Relaxed structures from a DFT study of Cd on Ag's site at the intrinsic stacking fault on (111) in Ag (Fm-3m)

They can include metastable forms, forms that only their symmetry keeps from distorting, and reference structures, such as a clean host or a free molecule. Many lattices were held, and may come from another functional. Learned potentials proposed many of the starting structures, and made any amorphous part.

A periodic cell with the fault and a point defect at one site (131 Ag and 1 Cd atoms), relaxed in r2SCAN:
132
Lattice="8.7106 -5.0291 0 0 10.0582 0 0 0 26.1051" pbc="T T T"
Ag 5.807 -3.353 2.356
Ag 1.452 -0.838 2.356
Ag 4.355 -0.838 2.356
Ag 7.259 -0.838 2.356
Ag 0 1.676 2.356
Ag 2.904 1.676 2.356
Ag 5.807 1.676 2.356
Ag 1.452 4.191 2.356
Ag 4.355 4.191 2.356
Ag 7.259 4.191 2.356
Ag 0 6.705 2.356
Ag 2.903 6.705 2.356
Ag 7.259 -4.191 4.726
Ag 2.903 -1.676 4.726
Ag 5.807 -1.676 4.727
Ag 1.452 0.838 4.725
Ag 4.355 0.838 4.726
Ag 7.259 0.838 4.727
Ag 0 3.353 4.726
Ag 2.904 3.353 4.726
Ag 5.808 3.353 4.727
Ag 1.452 5.867 4.727
Ag 4.355 5.867 4.727
Ag 0 8.382 4.726
Ag 4.354 -2.515 7.097
Ag 7.257 -2.513 7.096
Ag 0 0 7.096
Ag 2.904 0 7.096
Ag 5.807 0.001 7.097
Ag 1.452 2.515 7.096
Ag 4.357 2.516 7.096
Ag 7.26 2.515 7.097
Ag -0.001 5.028 7.097
Ag 2.904 5.028 7.097
Ag 5.808 5.03 7.097
Ag 1.452 7.541 7.096
Ag 5.805 -3.352 9.47
Ag 8.704 -3.349 9.461
Ag 4.356 -0.839 9.469
Ag 7.257 -0.837 9.47
Ag 2.91 1.68 9.461
Ag 5.81 1.677 9.47
Ag 1.452 4.192 9.469
Ag 4.358 4.192 9.47
Ag 7.258 4.19 9.469
Ag 0 6.703 9.47
Ag 2.904 6.703 9.47
Ag 1.452 9.212 9.461
Ag 5.807 -1.676 11.85
Ag 8.704 -1.666 11.85
Cd 1.452 0.838 11.851
Ag 4.368 0.839 11.85
Ag 7.259 0.838 11.85
Ag 8.705 3.341 11.85
Ag 2.91 3.363 11.85
Ag 5.807 3.353 11.85
Ag 1.452 5.867 11.85
Ag 4.355 5.867 11.85
Ag 7.246 5.868 11.85
Ag 2.909 8.371 11.85
Ag 5.805 -3.352 14.236
Ag 8.704 -3.349 14.244
Ag 4.356 -0.839 14.236
Ag 7.257 -0.837 14.236
Ag 2.911 1.68 14.244
Ag 5.81 1.677 14.236
Ag 1.452 4.192 14.236
Ag 4.358 4.192 14.236
Ag 7.258 4.19 14.236
Ag 0 6.703 14.236
Ag 2.904 6.703 14.236
Ag 1.452 9.212 14.244
Ag 2.905 -1.677 16.613
Ag 5.808 -1.677 16.612
Ag 1.452 0.838 16.614
Ag 4.356 0.838 16.613
Ag 7.259 0.838 16.613
Ag 0 3.354 16.613
Ag 2.904 3.354 16.613
Ag 5.807 3.352 16.612
Ag 8.71 3.352 16.613
Ag 1.452 5.868 16.612
Ag 4.355 5.867 16.613
Ag 7.258 5.867 16.613
Ag 4.356 -2.515 18.982
Ag 7.259 -2.515 18.983
Ag 0 0 18.983
Ag 2.904 0 18.983
Ag 5.807 0 18.982
Ag 1.452 2.515 18.983
Ag 4.355 2.514 18.983
Ag 7.259 2.515 18.982
Ag 0 5.029 18.982
Ag 2.903 5.029 18.982
Ag 5.807 5.029 18.982
Ag 1.452 7.544 18.983
Ag 5.807 -3.353 21.352
Ag 1.452 -0.838 21.353
Ag 4.355 -0.838 21.352
Ag 7.259 -0.838 21.352
Ag 0 1.676 21.353
Ag 2.903 1.676 21.353
Ag 5.807 1.676 21.352
Ag 1.452 4.191 21.352
Ag 4.355 4.191 21.352
Ag 7.259 4.191 21.352
Ag 0 6.706 21.352
Ag 2.903 6.706 21.352
Ag 7.259 -4.191 23.722
Ag 2.904 -1.676 23.722
Ag 5.807 -1.676 23.722
Ag 1.452 0.838 23.722
Ag 4.355 0.838 23.722
Ag 7.259 0.838 23.722
Ag 0 3.353 23.722
Ag 2.903 3.353 23.722
Ag 5.807 3.353 23.722
Ag 1.452 5.867 23.722
Ag 4.355 5.867 23.722
Ag 0 8.382 23.722
Ag 4.355 -2.514 26.091
Ag 7.259 -2.515 26.091
Ag 0 0 26.091
Ag 2.903 0 26.091
Ag 5.807 0 26.091
Ag 1.452 2.514 26.091
Ag 4.355 2.515 26.091
Ag 7.259 2.515 26.091
Ag 0 5.029 26.091
Ag 2.903 5.029 26.091
Ag 5.807 5.029 26.091
Ag 1.452 7.544 26.091

A periodic cell with the fault and a point defect at one site (131 Ag and 1 Cd atoms), relaxed in r2SCAN:
132
Lattice="8.7106 -5.0291 0 0 10.0582 0 0 0 26.1051" pbc="T T T"
Ag 5.807 -3.353 2.355
Ag 1.452 -0.838 2.354
Ag 4.355 -0.838 2.354
Ag 7.258 -0.838 2.354
Ag 0 1.677 2.354
Ag 2.904 1.676 2.352
Ag 5.807 1.677 2.354
Ag 1.452 4.191 2.354
Ag 4.356 4.191 2.354
Ag 7.26 4.191 2.354
Ag 0 6.705 2.355
Ag 2.904 6.705 2.354
Ag 7.259 -4.19 4.725
Ag 5.806 -1.676 4.725
Ag 8.709 -1.675 4.724
Ag 1.452 0.838 4.723
Ag 4.355 0.838 4.723
Ag 7.258 0.839 4.725
Ag 2.904 3.353 4.723
Ag 5.809 3.354 4.724
Ag 1.451 5.866 4.725
Ag 4.356 5.866 4.725
Ag 0.001 8.382 4.725
Ag 2.904 8.38 4.724
Ag 7.257 -2.513 7.098
Ag -0.001 0 7.097
Ag 2.904 -0.008 7.089
Ag 5.808 0 7.097
Ag 8.708 0.001 7.098
Ag 1.445 2.518 7.089
Ag 4.362 2.518 7.089
Ag 7.261 2.516 7.098
Ag 2.904 5.03 7.097
Ag 5.809 5.03 7.098
Ag 1.452 7.541 7.098
Ag 4.355 7.541 7.098
Ag 5.807 -3.353 9.475
Ag 8.698 -3.353 9.475
Ag 4.362 -0.849 9.475
Ag 7.259 -0.838 9.475
Cd 2.904 1.676 9.476
Ag 5.82 1.676 9.475
Ag 1.445 4.202 9.475
Ag 4.362 4.202 9.475
Ag 7.259 4.191 9.475
Ag 0 6.705 9.475
Ag 2.904 6.706 9.475
Ag 1.445 9.209 9.475
Ag 2.904 -1.677 11.857
Ag 5.809 -1.678 11.856
Ag 1.445 0.834 11.865
Ag 4.362 0.834 11.865
Ag 7.261 0.837 11.856
Ag -0.001 3.353 11.857
Ag 2.904 3.361 11.865
Ag 5.808 3.353 11.857
Ag 8.709 3.351 11.856
Ag 1.452 5.87 11.856
Ag 4.355 5.87 11.856
Ag 7.257 5.866 11.856
Ag 5.807 -3.353 14.237
Ag 8.709 -3.352 14.237
Ag 4.356 -0.839 14.237
Ag 7.259 -0.838 14.236
Ag 2.904 1.676 14.239
Ag 5.808 1.677 14.237
Ag 1.451 4.192 14.237
Ag 4.356 4.192 14.237
Ag 7.259 4.191 14.236
Ag 0 6.705 14.237
Ag 2.904 6.705 14.236
Ag 1.451 9.219 14.237
Ag 7.259 -4.191 16.611
Ag 2.904 -1.677 16.611
Ag 5.807 -1.677 16.611
Ag 1.452 0.838 16.611
Ag 4.356 0.838 16.611
Ag 7.259 0.838 16.611
Ag 0 3.353 16.611
Ag 2.904 3.353 16.611
Ag 5.807 3.353 16.611
Ag 1.452 5.867 16.611
Ag 4.355 5.867 16.611
Ag 0 8.382 16.611
Ag 4.355 -2.514 18.981
Ag 7.259 -2.515 18.981
Ag 0 0 18.981
Ag 2.904 0 18.981
Ag 5.807 0 18.981
Ag 1.452 2.515 18.981
Ag 4.355 2.515 18.981
Ag 7.259 2.515 18.981
Ag 0 5.029 18.981
Ag 2.904 5.029 18.981
Ag 5.807 5.029 18.981
Ag 1.452 7.544 18.981
Ag 5.807 -3.353 21.35
Ag 1.452 -0.838 21.351
Ag 4.355 -0.838 21.351
Ag 7.259 -0.838 21.351
Ag 0 1.676 21.351
Ag 2.904 1.676 21.35
Ag 5.807 1.676 21.351
Ag 1.452 4.191 21.351
Ag 4.355 4.191 21.351
Ag 7.259 4.191 21.351
Ag 0 6.705 21.35
Ag 2.904 6.705 21.351
Ag 7.259 -4.191 23.72
Ag 2.904 -1.676 23.72
Ag 5.807 -1.676 23.72
Ag 1.452 0.838 23.72
Ag 4.355 0.838 23.72
Ag 7.259 0.838 23.72
Ag 0 3.353 23.72
Ag 2.904 3.353 23.72
Ag 5.807 3.353 23.72
Ag 1.452 5.867 23.72
Ag 4.355 5.867 23.72
Ag 0 8.382 23.72
Ag 4.355 -2.515 26.09
Ag 7.259 -2.514 26.09
Ag 0 0 26.089
Ag 2.904 0 26.089
Ag 5.807 0 26.089
Ag 1.452 2.515 26.089
Ag 4.355 2.515 26.089
Ag 7.259 2.515 26.09
Ag 0 5.029 26.09
Ag 2.904 5.029 26.089
Ag 5.807 5.029 26.09
Ag 1.452 7.544 26.09

A periodic cell with the fault and a point defect at one site (131 Ag and 1 Cd atoms), relaxed in r2SCAN:
132
Lattice="8.7106 -5.0291 0 0 10.0582 0 0 0 26.1051" pbc="T T T"
Ag 5.805 -3.352 2.352
Ag 1.452 -0.838 2.35
Ag 4.355 -0.837 2.353
Ag 7.258 -0.839 2.353
Ag 0 1.676 2.35
Ag 2.905 1.677 2.352
Ag 5.808 1.676 2.353
Ag 1.452 4.19 2.353
Ag 4.356 4.192 2.353
Ag 7.259 4.191 2.35
Ag 0 6.703 2.352
Ag 2.903 6.705 2.353
Ag 7.252 -4.187 4.716
Ag 2.904 -1.677 4.725
Ag 5.805 -1.675 4.726
Ag 1.459 0.842 4.716
Ag 4.358 0.839 4.726
Ag 7.259 0.836 4.726
Ag 0 3.354 4.725
Ag 2.906 3.354 4.726
Ag 5.806 3.352 4.725
Ag 1.452 5.865 4.726
Ag 4.353 5.868 4.726
Ag 0 8.374 4.716
Ag 4.355 -2.515 7.103
Ag 7.253 -2.504 7.103
Cd 0 0 7.103
Ag 2.916 0 7.103
Ag 5.807 0 7.103
Ag 1.458 2.526 7.103
Ag 4.355 2.515 7.103
Ag 7.253 2.504 7.103
Ag 0 5.029 7.103
Ag 2.904 5.029 7.103
Ag 5.794 5.029 7.103
Ag 1.458 7.533 7.103
Ag 5.806 -3.352 9.481
Ag 1.459 -0.842 9.49
Ag 4.357 -0.839 9.48
Ag 7.259 -0.836 9.48
Ag 0 1.684 9.49
Ag 2.904 1.677 9.481
Ag 5.805 1.675 9.48
Ag 1.452 4.193 9.48
Ag 4.353 4.19 9.48
Ag 7.252 4.187 9.49
Ag 0 6.705 9.481
Ag 2.906 6.704 9.48
Ag 7.259 -4.191 11.859
Ag 2.905 -1.677 11.858
Ag 5.808 -1.676 11.856
Ag 1.452 0.838 11.859
Ag 4.355 0.837 11.856
Ag 7.258 0.839 11.856
Ag 0 3.355 11.858
Ag 2.903 3.353 11.856
Ag 5.805 3.352 11.858
Ag 1.452 5.868 11.856
Ag 4.356 5.866 11.856
Ag 0 8.382 11.859
Ag 5.807 -3.353 14.235
Ag 1.452 -0.838 14.236
Ag 4.356 -0.838 14.235
Ag 7.259 -0.838 14.235
Ag 0 1.677 14.236
Ag 2.903 1.676 14.235
Ag 5.807 1.676 14.235
Ag 1.452 4.191 14.235
Ag 4.355 4.191 14.235
Ag 7.258 4.191 14.236
Ag 0 6.706 14.235
Ag 2.904 6.705 14.235
Ag 7.259 -4.191 16.609
Ag 2.904 -1.676 16.609
Ag 5.807 -1.676 16.609
Ag 1.452 0.838 16.609
Ag 4.355 0.838 16.609
Ag 7.259 0.838 16.609
Ag 0 3.353 16.609
Ag 2.903 3.353 16.609
Ag 5.807 3.353 16.609
Ag 1.452 5.867 16.609
Ag 4.355 5.867 16.609
Ag 0 8.382 16.609
Ag 4.355 -2.515 18.979
Ag 7.259 -2.515 18.979
Ag 0 0 18.979
Ag 2.903 0 18.979
Ag 5.807 0 18.979
Ag 1.452 2.514 18.979
Ag 4.355 2.515 18.979
Ag 7.259 2.515 18.979
Ag 0 5.029 18.979
Ag 2.904 5.029 18.979
Ag 5.807 5.029 18.979
Ag 1.452 7.544 18.979
Ag 5.807 -3.353 21.349
Ag 1.452 -0.838 21.349
Ag 4.355 -0.838 21.349
Ag 7.259 -0.838 21.349
Ag 0 1.676 21.349
Ag 2.903 1.676 21.349
Ag 5.807 1.676 21.349
Ag 1.452 4.191 21.349
Ag 4.355 4.191 21.349
Ag 7.259 4.191 21.349
Ag 0 6.706 21.349
Ag 2.903 6.705 21.349
Ag 7.259 -4.191 23.718
Ag 2.903 -1.676 23.718
Ag 5.807 -1.676 23.718
Ag 1.452 0.838 23.718
Ag 4.355 0.838 23.718
Ag 7.259 0.838 23.718
Ag 0 3.353 23.718
Ag 2.904 3.353 23.718
Ag 5.807 3.353 23.718
Ag 1.452 5.867 23.718
Ag 4.355 5.867 23.718
Ag 0 8.382 23.718
Ag 4.355 -2.514 26.088
Ag 7.259 -2.515 26.087
Ag 0 0 26.086
Ag 2.904 0 26.087
Ag 5.807 0 26.088
Ag 1.452 2.515 26.087
Ag 4.356 2.515 26.088
Ag 7.259 2.514 26.087
Ag 0 5.028 26.088
Ag 2.904 5.029 26.088
Ag 5.807 5.029 26.087
Ag 1.452 7.543 26.087

A periodic cell with the fault and a point defect at one site (131 Ag and 1 Cd atoms), relaxed in r2SCAN:
132
Lattice="8.7106 -5.0291 0 0 10.0582 0 0 0 26.1051" pbc="T T T"
Ag 5.807 -3.353 2.359
Ag 8.698 -3.353 2.359
Ag 4.362 -0.849 2.359
Ag 7.259 -0.838 2.359
Cd 2.904 1.676 2.359
Ag 5.82 1.676 2.359
Ag 1.445 4.202 2.359
Ag 4.362 4.202 2.359
Ag 7.259 4.191 2.359
Ag 0 6.705 2.359
Ag 2.904 6.705 2.359
Ag 1.445 9.209 2.359
Ag 2.904 -1.677 4.737
Ag 5.809 -1.678 4.736
Ag 1.445 0.834 4.746
Ag 4.362 0.834 4.746
Ag 7.261 0.837 4.736
Ag -0.001 3.353 4.737
Ag 2.904 3.361 4.746
Ag 5.808 3.353 4.737
Ag 8.709 3.351 4.736
Ag 1.452 5.87 4.736
Ag 4.355 5.87 4.736
Ag 7.257 5.866 4.736
Ag 4.356 -2.514 7.109
Ag 7.259 -2.515 7.109
Ag 2.904 0 7.112
Ag 5.809 -0.001 7.111
Ag 1.452 2.515 7.112
Ag 4.355 2.515 7.112
Ag 7.258 2.514 7.109
Ag 0.001 5.029 7.109
Ag 2.904 5.031 7.111
Ag 5.806 5.029 7.109
Ag 8.709 5.028 7.111
Ag 1.451 7.544 7.109
Ag 5.807 -3.353 9.479
Ag 1.452 -0.838 9.48
Ag 4.356 -0.838 9.48
Ag 7.26 -0.839 9.48
Ag 0 1.676 9.48
Ag 2.904 1.676 9.482
Ag 5.807 1.676 9.48
Ag 1.452 4.191 9.48
Ag 4.355 4.191 9.48
Ag 7.258 4.191 9.48
Ag 0 6.705 9.479
Ag 2.904 6.706 9.48
Ag 7.259 -4.191 11.853
Ag 2.904 -1.676 11.854
Ag 5.807 -1.676 11.853
Ag 1.452 0.838 11.854
Ag 4.355 0.838 11.854
Ag 7.259 0.838 11.853
Ag 0 3.353 11.854
Ag 2.904 3.353 11.854
Ag 5.807 3.353 11.854
Ag 1.452 5.867 11.853
Ag 4.355 5.867 11.853
Ag 0 8.382 11.853
Ag 5.807 -3.353 14.231
Ag 1.452 -0.838 14.231
Ag 4.355 -0.838 14.231
Ag 7.259 -0.838 14.231
Ag 0 1.676 14.231
Ag 2.904 1.676 14.231
Ag 5.807 1.676 14.231
Ag 1.452 4.191 14.231
Ag 4.355 4.191 14.231
Ag 7.259 4.191 14.231
Ag 0 6.705 14.231
Ag 2.904 6.706 14.231
Ag 7.259 -4.191 16.605
Ag 2.904 -1.676 16.605
Ag 5.807 -1.676 16.605
Ag 1.452 0.838 16.605
Ag 4.355 0.838 16.605
Ag 7.259 0.838 16.605
Ag 0 3.353 16.605
Ag 2.904 3.353 16.605
Ag 5.807 3.353 16.605
Ag 1.452 5.867 16.605
Ag 4.355 5.867 16.605
Ag 0 8.382 16.605
Ag 4.355 -2.515 18.975
Ag 7.259 -2.514 18.975
Ag 0 0 18.975
Ag 2.904 0 18.975
Ag 5.807 0 18.975
Ag 1.452 2.515 18.975
Ag 4.355 2.515 18.975
Ag 7.259 2.515 18.975
Ag 0 5.029 18.975
Ag 2.904 5.029 18.975
Ag 5.807 5.029 18.975
Ag 1.452 7.544 18.975
Ag 5.807 -3.353 21.345
Ag 1.452 -0.838 21.345
Ag 4.355 -0.838 21.345
Ag 7.258 -0.838 21.345
Ag 0 1.677 21.345
Ag 2.904 1.676 21.343
Ag 5.807 1.677 21.345
Ag 1.452 4.191 21.345
Ag 4.356 4.191 21.345
Ag 7.26 4.191 21.345
Ag 0 6.705 21.345
Ag 2.904 6.705 21.345
Ag 7.259 -4.19 23.715
Ag 5.806 -1.676 23.715
Ag 8.709 -1.675 23.713
Ag 1.452 0.838 23.712
Ag 4.355 0.838 23.712
Ag 7.258 0.839 23.715
Ag 2.904 3.353 23.712
Ag 5.809 3.354 23.713
Ag 1.451 5.866 23.715
Ag 4.356 5.866 23.715
Ag 0.001 8.382 23.715
Ag 2.904 8.38 23.713
Ag 7.257 -2.513 26.087
Ag -0.001 0 26.086
Ag 2.904 -0.008 26.078
Ag 5.808 0 26.086
Ag 8.709 0.001 26.087
Ag 1.445 2.518 26.078
Ag 4.362 2.518 26.078
Ag 7.261 2.516 26.087
Ag 2.904 5.03 26.086
Ag 5.809 5.03 26.087
Ag 1.452 7.541 26.087
Ag 4.355 7.541 26.087

A periodic cell with the fault and a point defect at one site (131 Ag and 1 Cd atoms), relaxed in r2SCAN:
132
Lattice="8.7106 -5.0291 0 0 10.0582 0 0 0 26.1051" pbc="T T T"
Ag 5.807 -3.353 2.366
Ag 1.46 -0.843 2.378
Ag 4.358 -0.84 2.365
Ag 7.259 -0.834 2.365
Ag 0 1.686 2.378
Ag 2.903 1.676 2.366
Ag 5.804 1.675 2.365
Ag 1.452 4.195 2.365
Ag 4.352 4.189 2.365
Ag 7.25 4.186 2.378
Ag 0 6.706 2.366
Ag 2.907 6.704 2.365
Ag 7.259 -4.191 4.742
Ag 2.907 -1.678 4.74
Ag 5.809 -1.676 4.737
Ag 1.452 0.838 4.742
Ag 4.354 0.836 4.737
Ag 7.258 0.84 4.737
Ag 0 3.356 4.74
Ag 2.902 3.353 4.737
Ag 5.804 3.351 4.74
Ag 1.453 5.869 4.737
Ag 4.356 5.866 4.737
Ag 0 8.382 4.742
Ag 4.357 -2.515 7.108
Ag 7.259 -2.514 7.109
Ag 0 0 7.112
Ag 2.904 -0.001 7.109
Ag 5.807 0 7.108
Ag 1.451 2.515 7.109
Ag 4.354 2.514 7.108
Ag 7.258 2.515 7.109
Ag 0 5.031 7.108
Ag 2.904 5.029 7.108
Ag 5.807 5.029 7.109
Ag 1.452 7.544 7.109
Ag 5.807 -3.353 9.479
Ag 1.452 -0.838 9.479
Ag 4.355 -0.838 9.478
Ag 7.259 -0.838 9.478
Ag 0 1.677 9.479
Ag 2.903 1.676 9.479
Ag 5.807 1.676 9.478
Ag 1.452 4.191 9.478
Ag 4.355 4.191 9.478
Ag 7.259 4.191 9.479
Ag 0 6.706 9.479
Ag 2.904 6.706 9.478
Ag 7.259 -4.191 11.852
Ag 2.903 -1.676 11.852
Ag 5.807 -1.676 11.852
Ag 1.452 0.838 11.852
Ag 4.355 0.838 11.852
Ag 7.259 0.838 11.852
Ag 0 3.352 11.852
Ag 2.903 3.353 11.852
Ag 5.807 3.353 11.852
Ag 1.452 5.867 11.852
Ag 4.355 5.867 11.852
Ag 0 8.382 11.852
Ag 5.807 -3.353 14.229
Ag 1.452 -0.838 14.229
Ag 4.355 -0.838 14.229
Ag 7.259 -0.838 14.229
Ag 0 1.676 14.229
Ag 2.903 1.676 14.229
Ag 5.807 1.676 14.229
Ag 1.452 4.191 14.229
Ag 4.355 4.191 14.229
Ag 7.259 4.191 14.229
Ag 0 6.706 14.229
Ag 2.903 6.705 14.229
Ag 7.259 -4.191 16.601
Ag 2.903 -1.676 16.602
Ag 5.807 -1.676 16.602
Ag 1.452 0.838 16.601
Ag 4.355 0.838 16.602
Ag 7.259 0.838 16.602
Ag 0 3.352 16.602
Ag 2.904 3.353 16.602
Ag 5.807 3.353 16.602
Ag 1.452 5.867 16.602
Ag 4.355 5.867 16.602
Ag 0 8.381 16.601
Ag 4.354 -2.514 18.972
Ag 7.258 -2.515 18.971
Ag 0 0 18.969
Ag 2.904 0.001 18.971
Ag 5.807 0 18.973
Ag 1.452 2.514 18.971
Ag 4.357 2.515 18.972
Ag 7.259 2.514 18.971
Ag 0 5.028 18.972
Ag 2.904 5.029 18.973
Ag 5.807 5.03 18.971
Ag 1.451 7.543 18.971
Ag 5.804 -3.351 21.34
Ag 1.452 -0.838 21.339
Ag 4.354 -0.836 21.343
Ag 7.258 -0.84 21.343
Ag 0 1.676 21.339
Ag 2.907 1.678 21.34
Ag 5.809 1.676 21.343
Ag 1.453 4.189 21.343
Ag 4.356 4.193 21.343
Ag 7.259 4.191 21.339
Ag 0 6.702 21.34
Ag 2.902 6.706 21.343
Ag 7.25 -4.186 23.703
Ag 2.903 -1.676 23.714
Ag 5.804 -1.675 23.715
Ag 1.46 0.843 23.703
Ag 4.358 0.84 23.715
Ag 7.259 0.834 23.715
Ag 0 3.352 23.714
Ag 2.907 3.354 23.715
Ag 5.807 3.353 23.714
Ag 1.452 5.864 23.715
Ag 4.352 5.869 23.715
Ag 0 8.372 23.703
Ag 4.355 -2.515 26.093
Ag 7.251 -2.501 26.093
Cd 0 0 26.093
Ag 2.919 0 26.093
Ag 5.807 0 26.093
Ag 1.459 2.528 26.093
Ag 4.355 2.515 26.093
Ag 7.251 2.501 26.093
Ag 0 5.029 26.093
Ag 2.904 5.029 26.093
Ag 5.792 5.029 26.093
Ag 1.459 7.53 26.093
